Relaxed crystal structures

Sb15IF48 (Cm), relaxed in optB86b-vdW:
{"group": "Cm", "cell": {"a": 14.626, "b": 14.209, "c": 10.038, "beta": 88.95}, "sites": [["I", "2a", 0.3279, 0, 0.3325], ["Sb", "2a", 0.1033, 0, -0.0089], ["Sb", "2a", 0.1109, 0, 0.5251], ["Sb", "2a", 0.611, 0, -0.0028], ["Sb", "2a", 0.601, 0, 0.4931], ["Sb", "2a", 0.3734, 0, 0.7822], ["Sb", "2a", 0.8579, 0, 0.2703], ["Sb", "2a", 0.8541, 0, 0.7685], ["Sb", "4b", 0.3996, 0.2461, -0.006], ["Sb", "4b", 0.3928, 0.2528, 0.511], ["Sb", "4b", 0.1472, 0.2485, 0.2467], ["Sb", "4b", 0.1468, 0.2496, 0.742], ["F", "2a", 0.228, 0, 0.05], ["F", "2a", 0.2261, 0, 0.626], ["F", "2a", 0.7307, 0, 0.0889], ["F", "2a", 0.7279, 0, 0.5466], ["F", "2a", 0.4581, 0, 0.2934], ["F", "2a", 0.5093, 0, 0.8028], ["F", "2a", 0.968, 0, 0.3873], ["F", "2a", 0.9888, 0, 0.7539], ["F", "4b", 0.2723, 0.2452, 0.0756], ["F", "4b", 0.2629, 0.226, 0.5623], ["F", "4b", 0.0235, 0.2364, 0.3322], ["F", "4b", 0.0202, 0.2609, 0.8219], ["F", "4b", 0.178, 0.0871, 0.3897], ["F", "4b", 0.1459, 0.098, 0.8562], ["F", "4b", 0.6365, 0.0929, 0.35], ["F", "4b", 0.6685, 0.0935, 0.8721], ["F", "4b", 0.408, 0.1035, -0.0101], ["F", "4b", 0.4024, 0.0934, 0.6385], ["F", "4b", 0.9209, 0.0932, 0.1592], ["F", "4b", 0.8846, 0.1286, 0.6221], ["F", "4b", 0.3525, 0.1415, 0.3258], ["F", "4b", 0.3353, 0.2248, 0.8261], ["F", "4b", 0.8366, 0.1689, 0.3724], ["F", "4b", 0.8749, 0.0994, 0.9085], ["F", "4b", 0.1079, 0.1427, 0.1281], ["F", "4b", 0.0879, 0.1612, 0.611], ["F", "4b", 0.5917, 0.1695, 0.1091], ["F", "4b", 0.6059, 0.1519, 0.6104]]}

Sb15IF48 (Cm), no spin, relaxed in optB86b-vdW:
{"group": "Cm", "cell": {"a": 14.977, "b": 14.398, "c": 9.457, "beta": 89.14}, "sites": [["I", "2a", 0.3553, 0, 0.3034], ["Sb", "2a", 0.1059, 0, -0.0032], ["Sb", "2a", 0.1053, 0, 0.5021], ["Sb", "2a", 0.609, 0, 0.0089], ["Sb", "2a", 0.6198, 0, 0.4803], ["Sb", "2a", 0.3509, 0, 0.7674], ["Sb", "2a", 0.8555, 0, 0.2542], ["Sb", "2a", 0.8558, 0, 0.7453], ["Sb", "4b", 0.3931, 0.2537, 0.0094], ["Sb", "4b", 0.3944, 0.2494, 0.5122], ["Sb", "4b", 0.1413, 0.2498, 0.2547], ["Sb", "4b", 0.138, 0.2529, 0.7521], ["F", "2a", 0.2309, 0, 0.0556], ["F", "2a", 0.2368, 0, 0.549], ["F", "2a", 0.7361, 0, 0.0753], ["F", "2a", 0.7518, 0, 0.5807], ["F", "2a", 0.5462, 0, 0.3017], ["F", "2a", 0.4689, 0, 0.859], ["F", "2a", 0.9794, 0, 0.3317], ["F", "2a", 0.9829, 0, 0.8219], ["F", "4b", 0.2682, 0.2572, 0.09], ["F", "4b", 0.2699, 0.2606, 0.5908], ["F", "4b", 0.0146, 0.2639, 0.3301], ["F", "4b", 0.0098, 0.2504, 0.8242], ["F", "4b", 0.1408, 0.0901, 0.3502], ["F", "4b", 0.1469, 0.0912, 0.8491], ["F", "4b", 0.686, 0.0961, 0.3654], ["F", "4b", 0.6514, 0.0904, 0.8576], ["F", "4b", 0.4006, 0.0857, 0.1617], ["F", "4b", 0.4032, 0.0914, 0.6286], ["F", "4b", 0.9023, 0.0902, 0.1077], ["F", "4b", 0.9079, 0.0936, 0.6066], ["F", "4b", 0.3316, 0.1486, 0.3866], ["F", "4b", 0.3446, 0.1524, 0.8864], ["F", "4b", 0.8565, 0.1693, 0.3547], ["F", "4b", 0.847, 0.1641, 0.8604], ["F", "4b", 0.0934, 0.1659, 0.1045], ["F", "4b", 0.0998, 0.1621, 0.6022], ["F", "4b", 0.6018, 0.1549, 0.1135], ["F", "4b", 0.5931, 0.1599, 0.6066]]}

AuSb16F47 (Cm), relaxed in optB86b-vdW:
{"group": "Cm", "cell": {"a": 15.007, "b": 14.317, "c": 9.775, "beta": 88.55}, "sites": [["Au", "2a", 0.267, 0, 0.5358], ["Sb", "2a", 0.1055, 0, -0.0013], ["Sb", "2a", 0.0979, 0, 0.5019], ["Sb", "2a", 0.6135, 0, 0.0009], ["Sb", "2a", 0.6087, 0, 0.5006], ["Sb", "2a", 0.3575, 0, 0.2471], ["Sb", "2a", 0.3674, 0, 0.7711], ["Sb", "2a", 0.8497, 0, 0.2511], ["Sb", "2a", 0.8538, 0, 0.753], ["Sb", "4b", 0.3955, 0.2521, 0.0033], ["Sb", "4b", 0.3959, 0.2518, 0.5], ["Sb", "4b", 0.14, 0.2479, 0.2482], ["Sb", "4b", 0.143, 0.2495, 0.7495], ["F", "2a", 0.2298, 0, 0.066], ["F", "2a", 0.7407, 0, 0.0619], ["F", "2a", 0.7335, 0, 0.5653], ["F", "2a", 0.4755, 0, 0.3325], ["F", "2a", 0.4925, 0, 0.8421], ["F", "2a", 0.9666, 0, 0.3399], ["F", "2a", 0.9756, 0, 0.8293], ["F", "4b", 0.2731, 0.2504, 0.0897], ["F", "4b", 0.2737, 0.2458, 0.5869], ["F", "4b", 0.0119, 0.2531, 0.3131], ["F", "4b", 0.0168, 0.254, 0.8225], ["F", "4b", 0.1269, 0.0925, 0.349], ["F", "4b", 0.1481, 0.0904, 0.8546], ["F", "4b", 0.65, 0.0913, 0.3565], ["F", "4b", 0.6566, 0.0917, 0.8585], ["F", "4b", 0.4079, 0.0926, 0.1122], ["F", "4b", 0.4179, 0.092, 0.6316], ["F", "4b", 0.9036, 0.0921, 0.1184], ["F", "4b", 0.9013, 0.0929, 0.6154], ["F", "4b", 0.3497, 0.1558, 0.3689], ["F", "4b", 0.3464, 0.1595, 0.8706], ["F", "4b", 0.8435, 0.1595, 0.3677], ["F", "4b", 0.8478, 0.1566, 0.8685], ["F", "4b", 0.1001, 0.161, 0.1009], ["F", "4b", 0.096, 0.1619, 0.6085], ["F", "4b", 0.6034, 0.1584, 0.1082], ["F", "4b", 0.6058, 0.1569, 0.6096]]}

AuSb16F47 (P1), relaxed in optB86b-vdW:
{"group": "P1", "cell": {"a": 10.43, "b": 10.332, "c": 9.73, "alpha": 88.84, "beta": 89.21, "gamma": 87.67}, "sites": [["Au", "1a", 0.3039, 0.2263, 0.5445], ["Sb", "1a", 0.1076, 0.1032, -0.0009], ["Sb", "1a", 0.1026, 0.1004, 0.5016], ["Sb", "1a", 0.6132, 0.6093, 0.0019], ["Sb", "1a", 0.6097, 0.6059, 0.5009], ["Sb", "1a", 0.3533, 0.358, 0.2509], ["Sb", "1a", 0.3564, 0.373, 0.7717], ["Sb", "1a", 0.8497, 0.8528, 0.2492], ["Sb", "1a", 0.8538, 0.8544, 0.7528], ["Sb", "1a", 0.6419, 0.1448, 0.0003], ["Sb", "1a", 0.139, 0.6507, 0.0062], ["Sb", "1a", 0.6546, 0.1412, 0.501], ["Sb", "1a", 0.1429, 0.6465, 0.5], ["Sb", "1a", 0.3882, 0.8888, 0.2479], ["Sb", "1a", 0.8949, 0.3879, 0.249], ["Sb", "1a", 0.3939, 0.889, 0.7505], ["Sb", "1a", 0.8949, 0.3916, 0.7504], ["F", "1a", 0.2364, 0.2228, 0.068], ["F", "1a", 0.7453, 0.7313, 0.0644], ["F", "1a", 0.7369, 0.7282, 0.5679], ["F", "1a", 0.4686, 0.4822, 0.3327], ["F", "1a", 0.4825, 0.4996, 0.8409], ["F", "1a", 0.9605, 0.9806, 0.3302], ["F", "1a", 0.9715, 0.982, 0.8272], ["F", "1a", 0.5155, 0.0248, 0.0849], ["F", "1a", 0.0106, 0.5309, 0.0885], ["F", "1a", 0.5241, 0.0234, 0.5833], ["F", "1a", 0.0203, 0.5238, 0.5876], ["F", "1a", 0.2715, 0.7497, 0.3127], ["F", "1a", 0.7721, 0.2551, 0.3191], ["F", "1a", 0.2778, 0.7555, 0.8291], ["F", "1a", 0.7698, 0.2619, 0.8201], ["F", "1a", 0.2162, 0.0241, 0.3471], ["F", "1a", 0.0548, 0.2313, 0.3513], ["F", "1a", 0.2369, 0.0507, 0.8541], ["F", "1a", 0.0656, 0.2403, 0.8564], ["F", "1a", 0.7396, 0.5549, 0.3554], ["F", "1a", 0.5627, 0.7426, 0.3592], ["F", "1a", 0.7443, 0.5574, 0.8576], ["F", "1a", 0.5699, 0.7484, 0.8617], ["F", "1a", 0.4937, 0.3213, 0.1133], ["F", "1a", 0.3026, 0.4989, 0.1152], ["F", "1a", 0.4988, 0.3349, 0.6289], ["F", "1a", 0.3097, 0.5145, 0.6339], ["F", "1a", 0.9945, 0.8195, 0.1146], ["F", "1a", 0.8018, 0.9928, 0.1109], ["F", "1a", 0.9906, 0.8123, 0.6132], ["F", "1a", 0.8061, 0.9943, 0.6118], ["F", "1a", 0.5143, 0.197, 0.3677], ["F", "1a", 0.1884, 0.4986, 0.375], ["F", "1a", 0.5028, 0.195, 0.8666], ["F", "1a", 0.176, 0.507, 0.874], ["F", "1a", 0.0063, 0.6867, 0.3617], ["F", "1a", 0.6854, 0.0027, 0.3654], ["F", "1a", 0.0049, 0.6996, 0.8658], ["F", "1a", 0.682, 0.0075, 0.8637], ["F", "1a", 0.2608, 0.9296, 0.0997], ["F", "1a", 0.9473, 0.261, 0.1035], ["F", "1a", 0.2579, 0.9209, 0.6095], ["F", "1a", 0.9457, 0.2603, 0.6081], ["F", "1a", 0.76, 0.4338, 0.1102], ["F", "1a", 0.4501, 0.7589, 0.109], ["F", "1a", 0.763, 0.4399, 0.6089], ["F", "1a", 0.4529, 0.7569, 0.613]]}

CuSb16F47 (P1), no spin, relaxed in optB86b-vdW:
{"group": "P1", "cell": {"a": 10.268, "b": 10.34, "c": 9.718, "alpha": 89.46, "beta": 89.63, "gamma": 88.51}, "sites": [["Cu", "1a", 0.3421, 0.2259, 0.535], ["Sb", "1a", 0.1085, 0.1034, -0.0003], ["Sb", "1a", 0.1319, 0.1198, 0.5036], ["Sb", "1a", 0.6082, 0.6031, 0.0035], ["Sb", "1a", 0.6083, 0.6031, 0.5019], ["Sb", "1a", 0.3456, 0.3598, 0.2518], ["Sb", "1a", 0.3427, 0.3639, 0.7682], ["Sb", "1a", 0.8518, 0.8566, 0.2486], ["Sb", "1a", 0.8533, 0.8528, 0.754], ["Sb", "1a", 0.6436, 0.1466, -0.001], ["Sb", "1a", 0.1394, 0.6515, 0.0051], ["Sb", "1a", 0.664, 0.1401, 0.5077], ["Sb", "1a", 0.1434, 0.652, 0.5007], ["Sb", "1a", 0.3914, 0.8916, 0.2464], ["Sb", "1a", 0.8965, 0.3877, 0.2516], ["Sb", "1a", 0.3967, 0.889, 0.7543], ["Sb", "1a", 0.8958, 0.3945, 0.7504], ["F", "1a", 0.242, 0.2259, 0.0671], ["F", "1a", 0.7449, 0.7238, 0.0654], ["F", "1a", 0.7423, 0.7235, 0.572], ["F", "1a", 0.4645, 0.4867, 0.3352], ["F", "1a", 0.4704, 0.4926, 0.8389], ["F", "1a", 0.9642, 0.9885, 0.3215], ["F", "1a", 0.9706, 0.9837, 0.833], ["F", "1a", 0.5153, 0.0255, 0.0825], ["F", "1a", 0.0131, 0.5295, 0.0912], ["F", "1a", 0.527, 0.0284, 0.5953], ["F", "1a", 0.015, 0.5315, 0.5859], ["F", "1a", 0.2657, 0.758, 0.312], ["F", "1a", 0.77, 0.2541, 0.3204], ["F", "1a", 0.2661, 0.7599, 0.8197], ["F", "1a", 0.7727, 0.2575, 0.8148], ["F", "1a", 0.2351, 0.0391, 0.3378], ["F", "1a", 0.0747, 0.2481, 0.3512], ["F", "1a", 0.2379, 0.0551, 0.8513], ["F", "1a", 0.0654, 0.242, 0.8604], ["F", "1a", 0.7382, 0.5513, 0.3562], ["F", "1a", 0.5647, 0.7414, 0.364], ["F", "1a", 0.7372, 0.5503, 0.856], ["F", "1a", 0.566, 0.7418, 0.8639], ["F", "1a", 0.4955, 0.3156, 0.1276], ["F", "1a", 0.3038, 0.4961, 0.1109], ["F", "1a", 0.4936, 0.3251, 0.6282], ["F", "1a", 0.3008, 0.5025, 0.6269], ["F", "1a", 0.9969, 0.8186, 0.1132], ["F", "1a", 0.7993, 0.9902, 0.1053], ["F", "1a", 0.9967, 0.8139, 0.6209], ["F", "1a", 0.8069, 0.9899, 0.609], ["F", "1a", 0.504, 0.1954, 0.39], ["F", "1a", 0.183, 0.5068, 0.3691], ["F", "1a", 0.4986, 0.1991, 0.8706], ["F", "1a", 0.1726, 0.5072, 0.87], ["F", "1a", 0.0029, 0.6955, 0.3653], ["F", "1a", 0.6804, 0.0055, 0.3655], ["F", "1a", -0.0024, 0.6953, 0.8693], ["F", "1a", 0.6772, 0.0097, 0.8592], ["F", "1a", 0.2642, 0.9291, 0.0948], ["F", "1a", 0.9486, 0.2574, 0.1084], ["F", "1a", 0.2693, 0.9309, 0.6042], ["F", "1a", 0.9565, 0.268, 0.6076], ["F", "1a", 0.761, 0.4303, 0.1096], ["F", "1a", 0.4495, 0.7546, 0.1101], ["F", "1a", 0.7609, 0.4336, 0.6072], ["F", "1a", 0.4529, 0.7563, 0.6157]]}

AuSb16F47 (P1), no spin, relaxed in optB86b-vdW:
{"group": "P1", "cell": {"a": 10.382, "b": 10.235, "c": 9.847, "alpha": 89.62, "beta": 90.48, "gamma": 88.16}, "sites": [["Au", "1a", 0.2368, 0.0955, 0.2944], ["Sb", "1a", 0.1137, 0.1033, -0.0039], ["Sb", "1a", 0.097, 0.1064, 0.5133], ["Sb", "1a", 0.6154, 0.6027, -0.0092], ["Sb", "1a", 0.6124, 0.6039, 0.5001], ["Sb", "1a", 0.3598, 0.363, 0.2451], ["Sb", "1a", 0.3559, 0.3582, 0.7509], ["Sb", "1a", 0.8535, 0.8544, 0.2489], ["Sb", "1a", 0.8553, 0.8551, 0.7496], ["Sb", "1a", 0.6466, 0.145, 0.0003], ["Sb", "1a", 0.1477, 0.6473, -0.0036], ["Sb", "1a", 0.6475, 0.146, 0.4964], ["Sb", "1a", 0.1454, 0.6407, 0.4978], ["Sb", "1a", 0.4019, 0.8797, 0.2385], ["Sb", "1a", 0.8959, 0.3945, 0.2501], ["Sb", "1a", 0.3932, 0.8943, 0.7436], ["Sb", "1a", 0.8892, 0.3952, 0.7533], ["F", "1a", 0.254, 0.2269, 0.0459], ["F", "1a", 0.2205, 0.2354, 0.5908], ["F", "1a", 0.7456, 0.7259, 0.0632], ["F", "1a", 0.7471, 0.7232, 0.5679], ["F", "1a", 0.472, 0.494, 0.3309], ["F", "1a", 0.4781, 0.4897, 0.8229], ["F", "1a", 0.9604, 0.9841, 0.3444], ["F", "1a", 0.971, 0.9862, 0.8338], ["F", "1a", 0.5268, 0.0149, 0.0803], ["F", "1a", 0.0305, 0.5201, 0.0806], ["F", "1a", 0.5223, 0.0228, 0.575], ["F", "1a", 0.0259, 0.5158, 0.5819], ["F", "1a", 0.2726, 0.7553, 0.3085], ["F", "1a", 0.7622, 0.271, 0.3113], ["F", "1a", 0.2652, 0.7668, 0.8083], ["F", "1a", 0.7502, 0.2865, 0.8316], ["F", "1a", 0.0223, 0.2614, 0.4051], ["F", "1a", 0.2293, 0.0579, 0.8399], ["F", "1a", 0.0519, 0.2495, 0.8768], ["F", "1a", 0.7333, 0.557, 0.3492], ["F", "1a", 0.5651, 0.7507, 0.3717], ["F", "1a", 0.7425, 0.5684, 0.8387], ["F", "1a", 0.5601, 0.7496, 0.8661], ["F", "1a", 0.5035, 0.3228, 0.1185], ["F", "1a", 0.3115, 0.4984, 0.1032], ["F", "1a", 0.4945, 0.3095, 0.6198], ["F", "1a", 0.3106, 0.4939, 0.6081], ["F", "1a", 1.0036, 0.8194, 0.128], ["F", "1a", 0.8128, 0.9945, 0.1105], ["F", "1a", 1.0001, 0.8148, 0.6231], ["F", "1a", 0.8066, 0.9904, 0.6077], ["F", "1a", 0.5051, 0.2037, 0.367], ["F", "1a", 0.1837, 0.5019, 0.3604], ["F", "1a", 0.5002, 0.1907, 0.8732], ["F", "1a", 0.1848, 0.5108, 0.857], ["F", "1a", -0.0003, 0.6886, 0.3702], ["F", "1a", 0.6805, 0.0099, 0.3564], ["F", "1a", -0.0009, 0.6948, 0.8718], ["F", "1a", 0.6887, 0.0122, 0.8592], ["F", "1a", 0.2834, 0.911, 0.076], ["F", "1a", 0.9651, 0.2487, 0.1336], ["F", "1a", 0.2666, 0.9386, 0.5936], ["F", "1a", 0.9266, 0.2367, 0.6425], ["F", "1a", 0.7763, 0.4313, 0.0912], ["F", "1a", 0.4631, 0.7318, 0.1172], ["F", "1a", 0.7661, 0.4352, 0.5985], ["F", "1a", 0.4491, 0.7548, 0.6143]]}

Sb18IF53 (P1), relaxed in optB86b-vdW:
{"group": "P1", "cell": {"a": 13.946, "b": 13.412, "c": 10.472, "alpha": 52.41, "beta": 51.54, "gamma": 65.01}, "sites": [["I", "1a", 0.2172, 0.1269, -0.0231], ["Sb", "1a", 0.0464, 0.0466, 0.0006], ["Sb", "1a", 0.4332, 0.0738, 0.0096], ["Sb", "1a", 0.7296, 0.0702, 0.0084], ["Sb", "1a", 0.0761, 0.418, -0.0086], ["Sb", "1a", 0.4094, 0.4062, 0.0035], ["Sb", "1a", 0.7411, 0.4072, -0.0038], ["Sb", "1a", 0.0721, 0.7355, -0.0011], ["Sb", "1a", 0.4059, 0.7322, 0.0025], ["Sb", "1a", 0.7379, 0.7408, -0.001], ["Sb", "1a", 0.0877, 0.0986, 0.499], ["Sb", "1a", 0.4244, 0.0935, 0.5049], ["Sb", "1a", 0.759, 0.0953, 0.4935], ["Sb", "1a", 0.0917, 0.4244, 0.5021], ["Sb", "1a", 0.4366, 0.4297, 0.4965], ["Sb", "1a", 0.7642, 0.4276, 0.5005], ["Sb", "1a", 0.0912, 0.7635, 0.4962], ["Sb", "1a", 0.4298, 0.7582, 0.5079], ["Sb", "1a", 0.7592, 0.7607, 0.5013], ["F", "1a", 0.5466, 0.1282, 0.0185], ["F", "1a", 0.8703, 0.0844, 0.0078], ["F", "1a", 0.2006, 0.4402, 0.0038], ["F", "1a", 0.5347, 0.4413, 0.0019], ["F", "1a", 0.8708, 0.4334, -0.0043], ["F", "1a", 0.1936, 0.7747, -0.0016], ["F", "1a", 0.5289, 0.7759, -0.0058], ["F", "1a", 0.8631, 0.7726, -0.0006], ["F", "1a", 0.9261, 0.1093, 0.1859], ["F", "1a", 0.3012, 0.1303, 0.1995], ["F", "1a", 0.6258, 0.1285, 0.1969], ["F", "1a", 0.9486, 0.4788, 0.1782], ["F", "1a", 0.2817, 0.4682, 0.1893], ["F", "1a", 0.6182, 0.4724, 0.1782], ["F", "1a", 0.9426, 0.8006, 0.181], ["F", "1a", 0.2746, 0.7961, 0.1834], ["F", "1a", 0.6114, 0.8049, 0.182], ["F", "1a", 0.045, 0.2304, 0.8114], ["F", "1a", 0.43, 0.2583, 0.8282], ["F", "1a", 0.7433, 0.2544, 0.8268], ["F", "1a", 0.0786, 0.6038, 0.8072], ["F", "1a", 0.4032, 0.5917, 0.8221], ["F", "1a", 0.7401, 0.5919, 0.8134], ["F", "1a", 0.0625, 0.92, 0.8157], ["F", "1a", 0.398, 0.9126, 0.8117], ["F", "1a", 0.7323, 0.9249, 0.8167], ["F", "1a", 0.0625, 0.3066, 0.4745], ["F", "1a", 0.4019, 0.3032, 0.4906], ["F", "1a", 0.7335, 0.2932, 0.5028], ["F", "1a", 0.069, 0.613, 0.5227], ["F", "1a", 0.4042, 0.6196, 0.5129], ["F", "1a", 0.739, 0.6224, 0.5], ["F", "1a", 0.0606, 0.9679, 0.491], ["F", "1a", 0.4189, 0.9667, 0.468], ["F", "1a", 0.7164, 0.9621, 0.5094], ["F", "1a", 0.0392, 0.2251, 0.3039], ["F", "1a", 0.381, 0.2269, 0.3053], ["F", "1a", 0.6992, 0.2254, 0.3144], ["F", "1a", 0.042, 0.5612, 0.3119], ["F", "1a", 0.3772, 0.559, 0.3176], ["F", "1a", 0.7034, 0.5523, 0.3206], ["F", "1a", 0.0229, 0.8674, 0.3256], ["F", "1a", 0.3669, 0.8755, 0.3303], ["F", "1a", 0.6974, 0.8779, 0.3227], ["F", "1a", 0.2423, 0.0864, 0.6658], ["F", "1a", 0.5813, 0.1034, 0.6795], ["F", "1a", 0.9079, 0.1026, 0.6764], ["F", "1a", 0.2573, 0.4333, 0.6862], ["F", "1a", 0.5858, 0.4315, 0.6892], ["F", "1a", 0.9105, 0.4346, 0.6761], ["F", "1a", 0.2497, 0.7631, 0.6927], ["F", "1a", 0.5798, 0.7536, 0.6898], ["F", "1a", 0.9114, 0.7618, 0.6903]]}

AgSb16F47 (P1), no spin, relaxed in optB86b-vdW:
{"group": "P1", "cell": {"a": 10.395, "b": 10.33, "c": 9.774, "alpha": 89.18, "beta": 89.16, "gamma": 87.69}, "sites": [["Ag", "1a", 0.3278, 0.2182, 0.5388], ["Sb", "1a", 0.1082, 0.1033, -0.001], ["Sb", "1a", 0.1107, 0.1083, 0.5037], ["Sb", "1a", 0.6113, 0.6067, 0.0036], ["Sb", "1a", 0.6098, 0.6046, 0.5006], ["Sb", "1a", 0.3507, 0.3611, 0.2496], ["Sb", "1a", 0.3532, 0.3719, 0.7709], ["Sb", "1a", 0.8494, 0.8538, 0.2479], ["Sb", "1a", 0.8532, 0.8524, 0.7534], ["Sb", "1a", 0.6417, 0.1445, 0.0003], ["Sb", "1a", 0.1382, 0.6511, 0.0043], ["Sb", "1a", 0.6632, 0.1431, 0.504], ["Sb", "1a", 0.1419, 0.6474, 0.4996], ["Sb", "1a", 0.387, 0.8896, 0.2483], ["Sb", "1a", 0.8968, 0.3876, 0.2488], ["Sb", "1a", 0.3958, 0.889, 0.7527], ["Sb", "1a", 0.8944, 0.3927, 0.751], ["F", "1a", 0.2379, 0.2228, 0.0679], ["F", "1a", 0.746, 0.7256, 0.0658], ["F", "1a", 0.74, 0.7234, 0.5696], ["F", "1a", 0.4637, 0.4883, 0.3308], ["F", "1a", 0.4739, 0.5026, 0.8424], ["F", "1a", 0.9606, 0.9843, 0.3194], ["F", "1a", 0.9694, 0.9816, 0.8281], ["F", "1a", 0.5148, 0.0259, 0.086], ["F", "1a", 0.0127, 0.5291, 0.0866], ["F", "1a", 0.5245, 0.0344, 0.5879], ["F", "1a", 0.0195, 0.5243, 0.586], ["F", "1a", 0.2683, 0.7523, 0.3127], ["F", "1a", 0.7744, 0.2545, 0.3193], ["F", "1a", 0.2756, 0.7574, 0.8258], ["F", "1a", 0.7704, 0.2616, 0.8192], ["F", "1a", 0.2224, 0.029, 0.3437], ["F", "1a", 0.0605, 0.2392, 0.3534], ["F", "1a", 0.2377, 0.0507, 0.8531], ["F", "1a", 0.0659, 0.2408, 0.8587], ["F", "1a", 0.7388, 0.5516, 0.3548], ["F", "1a", 0.5648, 0.7432, 0.363], ["F", "1a", 0.7403, 0.5535, 0.8567], ["F", "1a", 0.5692, 0.7475, 0.8667], ["F", "1a", 0.4953, 0.3217, 0.1183], ["F", "1a", 0.3009, 0.4977, 0.1118], ["F", "1a", 0.5022, 0.3334, 0.6351], ["F", "1a", 0.3079, 0.5086, 0.6289], ["F", "1a", 0.9937, 0.816, 0.1127], ["F", "1a", 0.7974, 0.9888, 0.1067], ["F", "1a", 0.9922, 0.8101, 0.6164], ["F", "1a", 0.804, 0.9894, 0.6106], ["F", "1a", 0.5164, 0.2053, 0.3793], ["F", "1a", 0.1865, 0.5001, 0.3719], ["F", "1a", 0.4997, 0.1969, 0.8716], ["F", "1a", 0.176, 0.5079, 0.8702], ["F", "1a", 0.0046, 0.6888, 0.3633], ["F", "1a", 0.6836, 0.0055, 0.366], ["F", "1a", 0.0021, 0.6973, 0.866], ["F", "1a", 0.6786, 0.0084, 0.8614], ["F", "1a", 0.2621, 0.9283, 0.0982], ["F", "1a", 0.95, 0.2577, 0.1059], ["F", "1a", 0.265, 0.9227, 0.6076], ["F", "1a", 0.9487, 0.2607, 0.6104], ["F", "1a", 0.7621, 0.4308, 0.1092], ["F", "1a", 0.4503, 0.7558, 0.1123], ["F", "1a", 0.7636, 0.4376, 0.6083], ["F", "1a", 0.458, 0.7564, 0.6166]]}

Sb16HF47 (Cm), no spin, relaxed in optB86b-vdW:
{"group": "Cm", "cell": {"a": 14.739, "b": 14.296, "c": 9.716, "beta": 89.86}, "sites": [["H", "2a", 0.2206, 0, 0.5862], ["Sb", "2a", 0.1055, 0, 0.0004], ["Sb", "2a", 0.1121, 0, 0.5049], ["Sb", "2a", 0.6019, 0, 0.0022], ["Sb", "2a", 0.6046, 0, 0.5], ["Sb", "2a", 0.3565, 0, 0.2498], ["Sb", "2a", 0.3522, 0, 0.7504], ["Sb", "2a", 0.8581, 0, 0.2451], ["Sb", "2a", 0.8561, 0, 0.7499], ["Sb", "4b", 0.3936, 0.2499, -0.002], ["Sb", "4b", 0.3946, 0.2514, 0.499], ["Sb", "4b", 0.1468, 0.2486, 0.2508], ["Sb", "4b", 0.1459, 0.2511, 0.7501], ["F", "2a", 0.2307, 0, 0.0809], ["F", "2a", 0.7262, 0, 0.0808], ["F", "2a", 0.7285, 0, 0.5851], ["F", "2a", 0.4853, 0, 0.3181], ["F", "2a", 0.48, 0, 0.8145], ["F", "2a", 0.9873, 0, 0.297], ["F", "2a", 0.9847, 0, 0.8179], ["F", "4b", 0.2649, 0.2475, 0.0663], ["F", "4b", 0.2652, 0.2522, 0.5655], ["F", "4b", 0.0224, 0.2477, 0.3343], ["F", "4b", 0.0206, 0.2473, 0.8309], ["F", "4b", 0.1625, 0.0925, 0.3658], ["F", "4b", 0.1558, 0.0919, 0.8636], ["F", "4b", 0.6553, 0.0922, 0.3656], ["F", "4b", 0.6502, 0.0919, 0.8644], ["F", "4b", 0.4007, 0.0908, 0.1076], ["F", "4b", 0.3923, 0.0906, 0.6043], ["F", "4b", 0.8956, 0.0919, 0.098], ["F", "4b", 0.8989, 0.0912, 0.6075], ["F", "4b", 0.352, 0.1607, 0.3552], ["F", "4b", 0.3516, 0.1555, 0.8572], ["F", "4b", 0.8529, 0.1575, 0.3556], ["F", "4b", 0.8474, 0.1626, 0.853], ["F", "4b", 0.0963, 0.1566, 0.1155], ["F", "4b", 0.0991, 0.1572, 0.6144], ["F", "4b", 0.5958, 0.1589, 0.1158], ["F", "4b", 0.5936, 0.1586, 0.6145]]}
